Relaxed structures from a DFT study of P substituting for Ni at the coincidence interface of NiAl(110) with O-terminated α-quartz SiO2(0001)

They can include metastable forms and reference structures, such as a clean host or a free molecule. Learned potentials proposed many of the starting structures, and made any amorphous part.

A periodic cell (Al92Ni91O96PSi40), relaxed in r2SCAN with the first 54 atoms held:
320
Lattice="8.5906 0 0 0 20.2483 0 -0.2055 -1.1179 22.9978" pbc="T T T"
Al 0.323 1.729 0.011
Al 5.979 9.548 0.025
Al 0.394 13.598 -0.001
Ni 4.376 11.595 0.145
Ni 4.623 15.631 0.084
Ni 7.573 15.771 0.084
Al 6.074 5.73 0.183
Ni 1.766 19.882 0.2
Ni 4.412 19.917 0.238
Ni 7.407 20.069 0.189
Ni 7.306 3.6 0.286
Ni 2.131 4.267 0.263
Ni 1.568 7.398 0.301
Ni 7.726 11.599 0.334
Ni 4.506 3.777 0.377
Ni 7.671 7.635 0.387
Ni 3.167 9.546 0.438
Ni 1.755 11.624 0.533
O 2.204 10.683 20.132
Si 1.721 12.199 20.113
Si 6.151 -0.818 20.418
Si 1.805 7.101 20.401
Si 5.924 9.851 20.381
Si 6.051 14.707 20.443
Si 1.688 17.089 20.406
Si 5.831 4.633 20.533
Si 1.35 2.234 20.606
O 5.475 0.411 21.19
O 1.165 8.38 21.202
O 6.087 8.532 21.294
O 2.344 15.921 21.348
O 1.01 3.581 21.419
O 5.422 11.062 21.354
O 6.557 13.489 21.383
O 5.229 15.69 21.448
O 6.41 18.176 21.432
O 2.326 6.003 21.451
Al 2.36 9.73 21.535
O 0.728 17.831 21.503
O 6.87 3.853 21.569
O 1.46 12.817 21.64
O 1.416 0.973 21.668
O 4.889 5.296 21.715
Al -0.101 4.444 22.546
Al 3.287 5 22.596
Al 5.874 12.322 22.563
Al 5.809 16.915 22.613
Al 5.644 0.659 22.918
Al 0.334 8.46 22.94
Al 3.006 16.685 22.894
Al 0.069 16.781 22.876
Al 2.833 0.674 22.972
Al 2.891 12.56 22.989
Ni 1.487 14.754 22.977
Ni 4.699 13.734 1.825
Ni 4.66 17.79 1.848
Ni 7.378 17.813 1.775
Ni 7.431 13.739 1.922
Al 3.174 15.745 1.941
Ni 1.741 17.767 1.909
Ni 7.43 1.645 2.015
Al 0.368 3.651 2.034
Al 0.332 15.736 1.969
Al 6.062 15.761 1.975
Ni 1.724 1.555 2.065
Ni 4.571 1.604 2.078
Ni 7.561 5.646 2.064
Ni 4.5 5.668 2.068
Al 6.012 7.646 2.085
Al 3.203 7.732 2.053
Ni 7.482 9.66 2.064
Al 6.048 11.707 2.064
Ni 1.76 13.702 2.096
Al 0.271 19.816 2.055
Al 3.129 19.808 2.132
Al 6.007 19.859 2.07
Al 6.005 3.655 2.202
Ni 1.773 5.699 2.182
Ni 4.724 9.704 2.195
Al 3.271 11.683 2.247
Al 3.119 3.587 2.251
Al 0.374 7.694 2.266
Ni 1.692 9.717 2.309
Al 0.286 11.713 2.316
Al 0.29 17.764 3.938
Al 6.038 13.736 4.04
Ni 1.76 15.744 3.961
Ni 7.465 15.745 4
Ni 4.623 15.758 3.971
Al 3.184 17.767 3.967
Al 6.042 17.781 3.971
Al 0.29 1.585 4.098
Al 3.149 1.573 4.144
Al 6.045 1.587 4.114
Ni 7.504 3.62 4.109
Al 0.326 5.638 4.141
Al 6.04 5.633 4.101
Ni 4.612 7.647 4.083
Ni 7.449 7.644 4.109
Al 0.303 13.743 4.108
Al 3.223 13.738 4.075
Ni 1.697 19.803 4.091
Ni 4.606 19.793 4.083
Ni 7.467 19.801 4.086
Ni 1.689 3.603 4.181
Ni 4.598 3.61 4.163
Al 3.168 5.636 4.166
Ni 1.805 7.674 4.166
Al 0.295 9.692 4.218
Al 3.215 9.688 4.199
Al 6.072 9.68 4.164
Ni 1.78 11.71 4.234
Ni 4.668 11.702 4.21
Ni 7.428 11.731 4.213
Al 0.367 15.742 6.049
Al 6.044 15.733 6.03
Al 3.143 15.753 6.037
Ni 7.503 17.734 5.977
Ni 1.734 17.799 5.957
Ni 4.581 17.782 6.023
Ni 4.626 1.604 6.136
Ni 4.62 5.607 6.143
Ni 7.495 5.652 6.125
Al 6.037 7.643 6.131
Ni 1.773 13.708 6.146
Ni 4.619 13.726 6.134
Al 0.287 19.796 6.132
Al 3.172 19.813 6.11
Al 6.048 19.797 6.102
Ni 1.689 1.567 6.188
Ni 7.498 1.579 6.178
Al 0.309 3.617 6.223
Al 3.134 3.599 6.167
Al 6.08 3.61 6.168
Ni 1.72 5.648 6.183
Al 0.322 7.67 6.158
Al 3.202 7.654 6.156
Ni 1.756 9.703 6.219
Ni 4.638 9.672 6.22
Ni 7.471 9.682 6.183
Al 0.307 11.708 6.239
Al 3.212 11.705 6.215
Al 6.058 11.723 6.238
Ni 7.476 13.726 6.158
Al 6.072 17.681 7.941
Ni 7.599 15.726 8.024
Ni 4.506 15.779 7.998
Al 0.316 17.774 8.016
Al 3.135 17.795 8.039
Al 3.179 1.56 8.106
Al 6.057 1.619 8.118
Al 3.167 5.629 8.137
Al 6.095 5.604 8.107
Ni 1.796 7.672 8.136
Ni 7.449 7.657 8.121
Ni 4.539 3.592 8.151
Al 0.296 5.672 8.229
Ni 4.616 7.635 8.156
Al 0.297 9.679 8.2
Al 3.2 9.664 8.195
Al 6.078 9.683 8.171
Al 0.381 13.713 8.155
Al 3.224 13.721 8.19
Al 5.969 13.798 8.221
Ni 1.73 19.811 8.164
Ni 4.655 19.806 8.181
Ni 7.434 19.82 8.241
Al 0.304 1.577 8.263
Ni 1.753 3.603 8.315
Ni 7.576 3.594 8.302
Ni 1.81 11.713 8.262
Ni 4.634 11.687 8.261
Ni 7.412 11.751 8.341
Ni 1.782 15.718 8.293
Ni 6.056 15.769 9.827
Ni 7.503 13.784 9.936
Ni 4.71 17.858 9.861
Ni 7.376 17.893 9.913
Ni 1.794 5.646 10.031
Ni 4.668 5.671 9.96
Ni 4.689 9.633 10.023
Ni 1.669 17.769 9.97
P 5.975 19.745 10.047
Ni 4.603 1.465 10.065
Ni 1.891 1.593 10.057
Al 5.977 3.577 10.084
Ni 7.404 5.574 10.137
Ni 0.325 7.619 10.057
Ni 7.457 9.589 10.093
Ni 1.723 9.695 10.053
Ni 1.809 13.635 10.11
Ni 7.345 1.554 10.194
Al 6.092 7.644 10.217
Al 0.337 -0.374 10.283
Al 3.264 11.601 10.347
Al 0.313 11.735 10.327
Al 0.221 15.839 10.332
Al 3.358 15.803 10.303
Al 3.151 7.664 10.419
Al 3.143 19.728 10.382
Al 3.274 3.638 10.501
Al 0.41 3.577 10.592
Al 6.051 11.729 10.564
O 4.575 12.329 11.627
O 3.182 14.536 11.627
O 7.633 11.301 11.704
Al 5.872 16.906 11.773
O 0.275 15.312 12.048
Al 5.374 0.947 12.208
Al 0.931 8.043 12.199
Al 1.342 18.314 12.177
O 0.301 -0.47 12.287
O 3.63 4.127 12.273
O 0.629 4.168 12.304
Al 5.253 5.407 12.278
O 7.059 5.573 12.296
O 2.758 7.964 12.296
O 7.065 1.336 12.503
O 2.893 19.166 12.533
Si 3.959 13.508 12.635
O 4.508 17.065 12.829
O 7.163 17.213 12.896
O 4.995 6.877 13.135
O 0.453 9.424 13.109
Si 8.341 5.176 13.173
Si 8.143 10.732 13.186
Si 8.242 0.623 13.324
Si 8.244 16.107 13.269
O 4.475 1.782 13.405
Si 3.819 7.834 13.543
O 5.163 14.274 13.454
Si 3.988 18.415 13.454
Si 3.958 3.252 13.598
O 0.618 6.594 13.69
O 2.968 12.732 13.698
O 0.952 17.241 13.71
O 5.215 19.526 13.655
O 0.407 11.964 13.821
O 0.708 1.694 13.91
O 5.229 4.272 14.008
O 4.405 9.269 14.016
O 6.8 10.411 14.008
O 7.607 15.1 14.378
O 7.607 -0.174 14.601
O 7.775 4.577 14.589
O 2.789 3.175 14.702
Si 1.767 12.192 14.679
O 2.987 7.151 14.755
Si 6.104 14.55 14.769
O 3.252 18.018 14.848
Si 5.71 9.645 14.899
Si 6.124 -0.601 15.056
Si 1.64 2.118 15.163
Si 6.311 4.41 15.248
Si 1.452 6.93 15.152
Si 1.788 17.42 15.163
O 2.04 10.787 15.463
O 6.22 13.142 15.536
O 6.307 8.294 15.578
O 1.73 15.941 15.716
O 2.176 0.723 15.788
O 0.958 8.314 15.83
O 1.519 13.323 15.809
O 5.463 15.657 15.772
O 6.095 18.222 15.77
O 5.45 0.521 15.986
O 6.207 3.056 16.091
O 1.378 5.648 16.113
O 5.881 5.696 16.101
O 5.29 10.681 16.054
O 1.097 18.512 16.108
O 0.892 2.969 16.323
Si 1.545 9.675 16.548
Si 6.072 7.181 16.724
Si 5.716 12.105 16.671
Si 1.576 14.661 16.691
Si 5.756 16.947 16.714
Si 1.703 -0.407 16.848
Si 5.665 1.798 16.948
Si 1.204 4.361 17.091
O 2.823 9.274 17.444
O 4.384 12.639 17.396
O 0.351 10.263 17.473
O 0.2 14.785 17.532
O 4.251 2.196 17.624
O 4.761 7.518 17.59
O 2.882 14.734 17.631
O 7.068 16.747 17.643
O 4.416 17.219 17.586
O 2.994 -0.805 17.716
O 0.484 0.156 17.713
O 7.397 7.11 17.657
O 6.921 11.945 17.712
O 2.557 4.198 18.003
O -0.141 4.651 17.951
O 6.754 1.427 18.057
Si 3.859 8.556 18.445
Si 3.842 13.729 18.447
Si 8.053 11.134 18.515
Si 8.14 15.903 18.513
Si 3.873 18.394 18.578
Si 3.597 3.169 18.737
Si 7.945 6.002 18.696
Si 8.036 0.773 18.768
O 0.801 16.752 19.088
O 4.814 9.61 19.203
O 0.375 12.279 19.228
O 5.109 14.413 19.158
O 5.206 19.067 19.154
O 0.654 6.557 19.438
O 4.839 3.889 19.501
O 0.163 1.974 19.56
O 3.046 7.69 19.551
O 7.333 10.206 19.627
O 2.926 13.103 19.591
O 6.732 5.661 19.701
O 7.588 -0.397 19.777
O 2.762 2.316 19.823
O 7.405 15.325 19.816
O 2.954 17.907 19.808

A periodic cell (Al92Ni91O96PSi40), relaxed in r2SCAN with the first 54 atoms held:
320
Lattice="8.5906 0 0 0 20.2483 0 -0.2055 -1.1179 22.9978" pbc="T T T"
Al 0.323 1.729 0.011
Al 5.979 9.548 0.025
Al 0.394 13.598 -0.001
Ni 4.376 11.595 0.145
Ni 4.623 15.631 0.084
Ni 7.573 15.771 0.084
Al 6.074 5.73 0.183
Ni 1.766 19.882 0.2
Ni 4.412 19.917 0.238
Ni 7.407 20.069 0.189
Ni 7.306 3.6 0.286
Ni 2.131 4.267 0.263
Ni 1.568 7.398 0.301
Ni 7.726 11.599 0.334
Ni 4.506 3.777 0.377
Ni 7.671 7.635 0.387
Ni 3.167 9.546 0.438
Ni 1.755 11.624 0.533
O 2.204 10.683 20.132
Si 1.721 12.199 20.113
Si 6.151 -0.818 20.418
Si 1.805 7.101 20.401
Si 5.924 9.851 20.381
Si 6.051 14.707 20.443
Si 1.688 17.089 20.406
Si 5.831 4.633 20.533
Si 1.35 2.234 20.606
O 5.475 0.411 21.19
O 1.165 8.38 21.202
O 6.087 8.532 21.294
O 2.344 15.921 21.348
O 1.01 3.581 21.419
O 5.422 11.062 21.354
O 6.557 13.489 21.383
O 5.229 15.69 21.448
O 6.41 18.176 21.432
O 2.326 6.003 21.451
Al 2.36 9.73 21.535
O 0.728 17.831 21.503
O 6.87 3.853 21.569
O 1.46 12.817 21.64
O 1.416 0.973 21.668
O 4.889 5.296 21.715
Al -0.101 4.444 22.546
Al 3.287 5 22.596
Al 5.874 12.322 22.563
Al 5.809 16.915 22.613
Al 5.644 0.659 22.918
Al 0.334 8.46 22.94
Al 3.006 16.685 22.894
Al 0.069 16.781 22.876
Al 2.833 0.674 22.972
Al 2.891 12.56 22.989
Ni 1.487 14.754 22.977
Ni 4.696 13.735 1.829
Ni 4.657 17.79 1.843
Ni 7.375 17.813 1.777
Ni 7.424 13.739 1.92
Al 3.173 15.748 1.948
Ni 1.732 17.771 1.915
Ni 7.42 1.65 2.001
Al 0.362 3.655 2.029
Al 0.324 15.738 1.976
Al 6.056 15.764 1.984
Ni 1.719 1.556 2.057
Ni 4.567 1.606 2.074
Ni 4.495 5.673 2.065
Ni 7.555 5.652 2.067
Al 3.198 7.736 2.056
Al 6.007 7.651 2.085
Ni 7.48 9.668 2.063
Al 6.044 11.712 2.065
Ni 1.756 13.71 2.097
Al 0.264 19.818 2.051
Al 3.124 19.811 2.126
Al 6.002 19.858 2.063
Al 3.115 3.592 2.247
Al 6.001 3.662 2.199
Ni 1.765 5.702 2.183
Ni 4.719 9.712 2.193
Al 0.37 7.701 2.267
Ni 1.689 9.723 2.311
Al 0.284 11.722 2.318
Al 3.266 11.692 2.25
Al 0.263 17.769 3.947
Al 6.025 13.75 4.047
Ni 1.748 15.751 3.967
Ni 4.618 15.773 3.994
Ni 7.451 15.754 4.018
Al 3.178 17.773 3.96
Al 6.04 17.787 3.978
Al 0.275 1.592 4.074
Al 3.14 1.581 4.126
Al 6.03 1.595 4.101
Ni 7.491 3.619 4.108
Al 0.315 5.648 4.143
Al 6.033 5.639 4.106
Ni 7.441 7.65 4.107
Ni 4.607 7.653 4.083
Al 3.214 13.75 4.086
Al 0.294 13.754 4.112
Ni 1.681 19.808 4.077
Ni 4.602 19.8 4.071
Ni 7.449 19.807 4.078
Ni 1.679 3.615 4.166
Ni 4.59 3.616 4.157
Al 3.162 5.647 4.164
Ni 1.797 7.684 4.169
Al 0.286 9.703 4.218
Al 3.211 9.697 4.2
Al 6.065 9.689 4.164
Ni 1.775 11.719 4.24
Ni 4.659 11.711 4.212
Ni 7.417 11.746 4.214
Ni 1.716 17.795 5.923
Ni 4.574 17.808 6.011
Ni 7.485 17.773 6.05
Ni 1.668 1.59 6.139
Ni 4.606 1.628 6.125
Ni 7.469 1.601 6.146
Ni 7.489 5.656 6.141
Al 6.03 7.659 6.131
Al 0.347 15.759 6.058
Al 3.137 15.762 6.054
Al 6.024 15.764 6.063
Al 0.292 19.807 6.111
Al 3.13 19.829 6.08
Al 6.018 19.82 6.096
Al 0.299 3.639 6.2
Al 3.118 3.624 6.152
Al 6.065 3.617 6.171
Ni 4.61 5.614 6.151
Ni 1.712 5.676 6.182
Al 0.309 7.689 6.159
Al 3.198 7.674 6.156
Ni 1.747 9.722 6.22
Ni 4.632 9.694 6.22
Ni 7.46 9.702 6.184
Al 0.292 11.727 6.239
Al 3.204 11.728 6.22
Al 6.047 11.745 6.244
Ni 1.754 13.725 6.158
Ni 4.615 13.746 6.155
Ni 7.449 13.739 6.152
Ni 7.56 15.74 8.005
Al 3.104 17.806 7.962
Al 6.011 17.769 7.997
Al 3.116 1.596 8.063
Ni 4.532 3.616 8.124
Al 6.083 5.636 8.107
Al 3.163 5.658 8.139
Ni 1.79 7.703 8.132
Ni 7.439 7.688 8.125
Ni 4.492 15.81 8.052
Al 0.293 17.789 8.074
Ni 4.51 19.823 8.077
Ni 7.481 19.815 8.089
Al 6.041 1.55 8.152
Al 0.292 1.595 8.187
Al 0.281 5.706 8.231
Ni 4.609 7.672 8.158
Al 0.286 9.707 8.203
Al 3.193 9.698 8.197
Al 6.07 9.713 8.172
Al 0.338 13.737 8.16
Al 3.203 13.748 8.196
Ni 1.699 19.826 8.219
Ni 7.554 3.627 8.258
Ni 1.722 3.655 8.28
Ni 1.789 11.738 8.254
Ni 4.634 11.726 8.271
Al 5.953 13.852 8.272
Ni 1.73 15.738 8.3
Ni 7.396 11.788 8.354
Ni 6.089 15.892 9.94
Ni 1.791 17.813 9.943
Ni 4.48 17.812 9.887
Ni 1.814 1.632 10.035
Ni 4.488 1.657 9.955
Ni 1.784 5.683 10.023
Ni 4.667 5.718 9.964
Ni 4.685 9.677 10.028
Ni 7.487 13.853 9.979
Ni 5.947 -0.361 10.089
Ni 7.476 1.685 10.111
Al 5.97 3.615 10.055
Ni 7.389 5.614 10.147
Ni 0.321 7.653 10.058
Ni 7.445 9.627 10.095
Ni 1.716 9.728 10.054
Ni 1.77 13.656 10.095
Al 6.086 7.685 10.223
Al 0.171 -0.418 10.282
Al 3.251 11.639 10.335
Al 0.295 11.765 10.33
Al 3.275 15.774 10.305
Al 0.19 15.981 10.314
P 6.68 17.926 10.348
Al 3.151 7.699 10.408
Al 3.259 -0.425 10.466
Al 3.242 3.714 10.508
Al 0.407 3.637 10.618
Al 6.061 11.772 10.568
O 7.65 11.325 11.73
O 4.612 12.362 11.666
O 3.189 14.566 11.702
Al 5.593 1.121 11.95
O 0.278 15.412 12.014
Al 1.391 18.337 12.141
Al 0.959 8.044 12.201
Al 5.606 16.144 12.176
O 0.267 -0.502 12.263
O 3.651 4.138 12.284
O 0.654 4.19 12.335
Al 5.276 5.391 12.285
O 7.083 5.6 12.305
O 2.789 7.983 12.283
O 2.905 19.259 12.511
O 7.183 1.486 12.577
Si 3.992 13.528 12.651
O 4.244 17.023 12.758
O 0.49 9.432 13.106
O 6.896 16.866 13.125
O 4.545 1.728 13.185
Si 8.361 5.204 13.19
O 4.986 6.835 13.169
Si 8.204 10.753 13.193
Si 8.289 0.625 13.332
O 5.271 14.471 13.349
Si 8.248 16.052 13.324
Si 3.967 18.43 13.428
Si 4.04 3.175 13.536
Si 3.853 7.858 13.528
O 0.65 6.624 13.688
O 0.861 17.278 13.718
O 5.248 19.381 13.718
O 0.522 11.98 13.777
O 3.096 12.785 13.8
O 0.84 1.618 13.897
O 4.502 9.29 13.938
O 5.309 4.196 13.965
O 6.895 10.457 14.084
O 7.781 14.915 14.427
O 7.631 -0.176 14.594
O 7.806 4.625 14.618
O 2.944 3.053 14.706
Si 1.836 12.198 14.703
O 3 7.265 14.771
Si 6.215 14.56 14.783
O 3.186 18.059 14.817
Si 5.763 9.649 14.889
Si 6.143 -0.604 15.059
Si 1.734 2.07 15.162
Si 6.333 4.408 15.243
Si 1.475 6.966 15.154
Si 1.746 17.433 15.156
O 6.093 13.113 15.446
O 2.082 10.782 15.47
O 6.325 8.288 15.569
O 5.587 15.694 15.748
O 1.731 15.936 15.682
O 2.216 0.684 15.835
O 0.94 8.326 15.849
O 1.542 13.311 15.832
O 5.458 0.569 15.926
O 6.171 18.285 15.9
O 6.245 3.082 16.125
O 1.444 5.663 16.09
O 5.844 5.698 16.062
O 5.281 10.655 16.053
O 1.07 18.488 16.152
O 0.968 2.982 16.264
Si 1.554 9.679 16.556
Si 5.694 12.089 16.649
Si 6.071 7.169 16.707
Si 1.594 14.67 16.682
Si 5.808 16.968 16.747
Si 1.713 -0.44 16.878
Si 5.683 1.801 16.937
Si 1.251 4.367 17.056
O 4.384 12.621 17.412
O 2.822 9.267 17.455
O 0.362 10.29 17.466
O 0.224 14.778 17.535
O 4.272 2.186 17.629
O 7.4 7.077 17.631
O 4.772 7.521 17.586
O 6.948 11.982 17.642
O 2.911 14.746 17.608
O 4.443 17.178 17.597
O 3.011 -0.855 17.723
O 7.093 16.731 17.689
O 0.52 0.151 17.756
O -0.099 4.648 17.913
O 6.767 1.392 18.038
O 2.587 4.201 17.988
Si 3.864 8.548 18.447
Si 3.845 13.732 18.445
Si 8.048 11.16 18.493
Si 8.164 15.88 18.534
Si 3.892 18.358 18.585
Si 3.607 3.161 18.732
Si 7.962 5.981 18.676
Si 8.044 0.766 18.78
O 0.82 16.739 19.088
O 4.807 9.607 19.21
O 0.369 12.287 19.232
O 5.116 14.41 19.154
O 5.219 19.048 19.152
O 0.653 6.556 19.436
O 4.839 3.88 19.512
O 0.149 1.98 19.573
O 3.051 7.679 19.551
O 7.309 10.232 19.593
O 2.913 13.116 19.58
O 6.747 5.631 19.679
O 7.593 -0.398 19.792
O 2.755 2.313 19.811
O 7.425 15.3 19.831
O 2.971 17.887 19.82

A periodic cell (Al92Ni91O96PSi40), relaxed in r2SCAN with the first 54 atoms held:
320
Lattice="8.5906 0 0 0 20.2483 0 -0.2055 -1.1179 22.9978" pbc="T T T"
Al 0.323 1.729 0.011
Al 5.979 9.548 0.025
Al 0.394 13.598 -0.001
Ni 4.376 11.595 0.145
Ni 4.623 15.631 0.084
Ni 7.573 15.771 0.084
Al 6.074 5.73 0.183
Ni 1.766 19.882 0.2
Ni 4.412 19.917 0.238
Ni 7.407 20.069 0.189
Ni 7.306 3.6 0.286
Ni 2.131 4.267 0.263
Ni 1.568 7.398 0.301
Ni 7.726 11.599 0.334
Ni 4.506 3.777 0.377
Ni 7.671 7.635 0.387
Ni 3.167 9.546 0.438
Ni 1.755 11.624 0.533
O 2.204 10.683 20.132
Si 1.721 12.199 20.113
Si 6.151 -0.818 20.418
Si 1.805 7.101 20.401
Si 5.924 9.851 20.381
Si 6.051 14.707 20.443
Si 1.688 17.089 20.406
Si 5.831 4.633 20.533
Si 1.35 2.234 20.606
O 5.475 0.411 21.19
O 1.165 8.38 21.202
O 6.087 8.532 21.294
O 2.344 15.921 21.348
O 1.01 3.581 21.419
O 5.422 11.062 21.354
O 6.557 13.489 21.383
O 5.229 15.69 21.448
O 6.41 18.176 21.432
O 2.326 6.003 21.451
Al 2.36 9.73 21.535
O 0.728 17.831 21.503
O 6.87 3.853 21.569
O 1.46 12.817 21.64
O 1.416 0.973 21.668
O 4.889 5.296 21.715
Al -0.101 4.444 22.546
Al 3.287 5 22.596
Al 5.874 12.322 22.563
Al 5.809 16.915 22.613
Al 5.644 0.659 22.918
Al 0.334 8.46 22.94
Al 3.006 16.685 22.894
Al 0.069 16.781 22.876
Al 2.833 0.674 22.972
Al 2.891 12.56 22.989
Ni 1.487 14.754 22.977
Ni 4.693 13.728 1.826
Ni 4.659 17.791 1.837
Ni 7.372 17.812 1.768
Ni 7.42 13.735 1.911
Al 3.172 15.744 1.939
Ni 1.732 17.764 1.901
Ni 7.423 1.648 2.008
Al 0.361 3.655 2.036
Al 0.321 15.734 1.967
Al 6.054 15.757 1.975
Al 0.268 19.819 2.046
Ni 1.717 1.556 2.062
Ni 4.567 1.605 2.075
Ni 4.49 5.672 2.065
Ni 7.55 5.653 2.071
Al 6.003 7.649 2.091
Al 3.193 7.736 2.061
Ni 7.474 9.659 2.072
Al 6.042 11.705 2.065
Ni 1.75 13.709 2.092
Al 3.121 19.81 2.122
Al 6.003 19.862 2.06
Al 3.114 3.588 2.247
Al 6.002 3.657 2.203
Ni 1.768 5.7 2.183
Ni 4.715 9.705 2.198
Al 3.262 11.681 2.248
Al 0.371 7.696 2.272
Ni 1.687 9.72 2.317
Al 0.277 11.712 2.316
Ni 1.743 15.742 3.948
Al 0.263 17.765 3.916
Al 3.179 17.767 3.938
Al 6.021 13.741 4.041
Ni 7.447 15.743 4
Ni 4.613 15.766 3.978
Al 6.035 17.782 3.96
Al 0.277 1.589 4.09
Al 3.138 1.57 4.133
Al 6.037 1.592 4.106
Ni 7.493 3.632 4.124
Al 0.337 5.64 4.144
Al 6.009 5.634 4.101
Ni 7.438 7.639 4.114
Ni 4.588 7.657 4.092
Al 0.283 13.744 4.103
Al 3.209 13.741 4.07
Ni 1.682 19.808 4.082
Ni 4.598 19.794 4.058
Ni 7.455 19.805 4.063
Ni 1.692 3.599 4.176
Ni 4.581 3.599 4.164
Al 3.161 5.639 4.17
Ni 1.801 7.677 4.181
Al 0.284 9.69 4.231
Al 3.187 9.691 4.223
Al 6.059 9.679 4.173
Ni 1.76 11.718 4.23
Ni 4.65 11.703 4.208
Ni 7.412 11.734 4.211
Ni 1.714 17.779 5.88
Al 0.342 15.745 6.034
Al 3.128 15.755 6.025
Al 6.019 15.761 6.04
Ni 4.562 17.795 5.993
Ni 7.485 17.759 5.982
Ni 4.602 1.596 6.127
Ni 7.472 5.637 6.078
Al 6.006 7.641 6.126
Ni 1.756 13.712 6.133
Ni 4.587 13.741 6.143
Al 0.291 19.805 6.114
Al 3.134 19.814 6.081
Al 6.031 19.804 6.072
Ni 1.691 1.567 6.184
Ni 7.479 1.577 6.173
Al 0.304 3.598 6.195
Al 3.136 3.598 6.181
Al 6.052 3.594 6.173
Ni 1.767 5.641 6.212
Ni 4.574 5.601 6.169
Al 0.316 7.658 6.165
Al 3.163 7.654 6.215
Ni 4.615 9.672 6.223
Ni 7.466 9.664 6.21
Al 0.278 11.713 6.236
Al 3.175 11.704 6.21
Al 6.032 11.725 6.23
Ni 7.443 13.739 6.165
Ni 1.689 9.687 6.283
Ni 4.461 15.808 8.024
Ni 7.583 15.777 8.022
Al 0.35 17.791 7.954
Al 3.07 17.813 7.954
Al 6.023 17.756 7.957
Al 6.034 1.548 8.129
Al 3.18 1.567 8.111
Al 0.286 5.584 8.092
Al 6.105 5.598 8.052
Ni 7.437 7.617 8.083
Al 0.347 13.744 8.128
Ni 4.566 19.784 8.051
Ni 7.452 19.798 8.132
Ni 1.723 -0.392 8.248
Al 0.279 1.568 8.239
Ni 4.533 3.632 8.192
Ni 4.61 7.621 8.181
Al 3.178 9.656 8.177
Al 6.041 9.68 8.161
Ni 4.589 11.721 8.238
Al 3.192 13.735 8.195
Al 5.944 13.873 8.194
Ni 1.748 3.575 8.276
Ni 7.565 3.592 8.286
Al 3.124 5.637 8.293
Ni 1.676 7.645 8.285
Al 0.208 9.734 8.316
Ni 1.75 11.721 8.262
Ni 7.39 11.813 8.303
Ni 1.764 15.728 8.271
Ni 6.05 15.85 9.844
Ni 4.538 17.767 9.758
Ni 7.46 17.835 9.786
Ni 7.463 13.851 9.932
Ni 1.845 1.625 10.046
Ni 4.615 1.57 9.998
Ni 4.845 5.732 9.955
Ni 4.617 9.762 10.031
Ni 1.672 17.829 9.955
Ni 7.328 1.612 10.125
Al 6.025 3.628 10.1
Ni 7.503 5.712 10.054
Ni 1.836 9.707 10.056
Ni 1.728 13.732 10.075
P 1.152 6.337 10.229
Al 6.12 7.792 10.237
Ni -0.009 8.088 10.193
Ni 7.098 10.011 10.218
Ni 5.92 19.719 10.187
Al 0.12 -0.383 10.347
Al 3.154 11.699 10.337
Al 0.295 11.825 10.348
Al 0.228 15.893 10.321
Al 3.292 -0.483 10.419
Al 3.303 3.628 10.442
Al 3.339 7.7 10.434
Al 5.819 12.089 10.358
Al 3.262 15.848 10.366
Al 0.363 3.548 10.597
O 4.453 12.439 11.593
O 7.949 11.18 11.736
O 3.103 14.636 11.707
Al 6.004 17.53 11.658
O 0.176 15.371 12.023
Al 5.534 0.859 12.127
O 3.567 4.162 12.194
Al 1.365 18.378 12.182
O 0.315 -0.413 12.31
O 0.615 4.127 12.298
Al 5.341 5.434 12.267
O 7.126 5.64 12.305
O 2.824 7.912 12.263
Al 1.003 8.045 12.283
O 2.911 19.224 12.544
O 7.089 1.441 12.694
Si 3.891 13.583 12.674
O 4.62 17.194 12.696
O 7.238 17.42 12.887
O 4.41 1.747 13.107
Si 8.373 5.164 13.181
O 5.023 6.848 13.19
Si 8.296 10.673 13.241
Si 8.202 16.214 13.241
O 0.665 9.397 13.281
Si 8.279 0.654 13.397
Si 4.024 18.452 13.438
Si 3.973 3.212 13.451
Si 3.862 7.84 13.544
O 5.118 14.304 13.476
O 0.678 6.581 13.694
O 2.95 12.76 13.739
O 0.994 17.252 13.688
O 5.241 19.55 13.719
O 0.8 1.686 13.938
O 5.284 4.199 13.878
O 4.453 9.288 13.958
O 6.894 10.317 13.952
O 0.42 11.95 13.952
O 7.549 15.225 14.351
O 7.792 4.58 14.594
O 7.668 -0.183 14.666
O 2.917 3.122 14.671
O 3.001 7.228 14.769
Si 1.797 12.191 14.759
Si 6.081 14.614 14.76
O 3.303 17.955 14.805
Si 5.754 9.657 14.856
Si 6.166 -0.587 15.093
Si 1.827 17.401 15.14
Si 1.745 2.111 15.17
Si 6.296 4.401 15.183
Si 1.479 6.948 15.174
O 2.104 10.782 15.522
O 6.267 13.215 15.535
O 6.282 8.31 15.596
O 1.742 15.926 15.704
O 2.244 0.715 15.817
O 5.424 15.693 15.782
O 6.122 18.248 15.829
O 0.956 8.301 15.886
O 1.557 13.309 15.897
O 5.469 0.549 15.989
O 5.825 5.701 15.999
O 5.33 10.747 15.96
O 6.183 3.082 16.074
O 1.432 5.652 16.115
O 1.16 18.501 16.096
O 0.994 2.982 16.311
Si 1.563 9.667 16.58
Si 5.744 12.149 16.633
Si 6.05 7.152 16.693
Si 1.59 14.68 16.721
Si 5.742 16.964 16.736
Si 1.717 -0.41 16.853
Si 5.669 1.825 16.948
Si 1.252 4.37 17.096
O 4.403 12.672 17.361
O 2.838 9.248 17.468
O 0.368 10.267 17.494
O 0.203 14.806 17.542
O 4.253 2.2 17.631
O 7.386 7.043 17.608
O 4.763 7.473 17.605
O 4.394 17.233 17.597
O 0.465 0.149 17.68
O 6.927 11.945 17.694
O 2.889 14.771 17.672
O 7.041 16.738 17.676
O 2.98 -0.788 17.767
O -0.103 4.634 17.949
O 2.587 4.225 18.031
O 6.766 1.466 18.055
Si 3.851 13.731 18.44
Si 3.876 8.526 18.456
Si 8.052 11.144 18.515
Si 8.135 15.912 18.527
Si 3.867 18.401 18.598
Si 3.605 3.169 18.748
Si 7.956 5.982 18.681
Si 8.037 0.775 18.752
O 0.797 16.769 19.09
O 4.827 9.594 19.198
O 0.37 12.288 19.237
O 5.119 14.405 19.159
O 5.208 19.068 19.157
O 0.652 6.575 19.424
O 0.18 1.965 19.547
O 4.852 3.878 19.509
O 3.064 7.678 19.574
O 7.331 10.219 19.629
O 2.937 13.082 19.576
O 6.747 5.646 19.696
O 7.583 -0.389 19.767
O 2.769 2.318 19.834
O 7.415 15.326 19.837
O 2.962 17.907 19.835
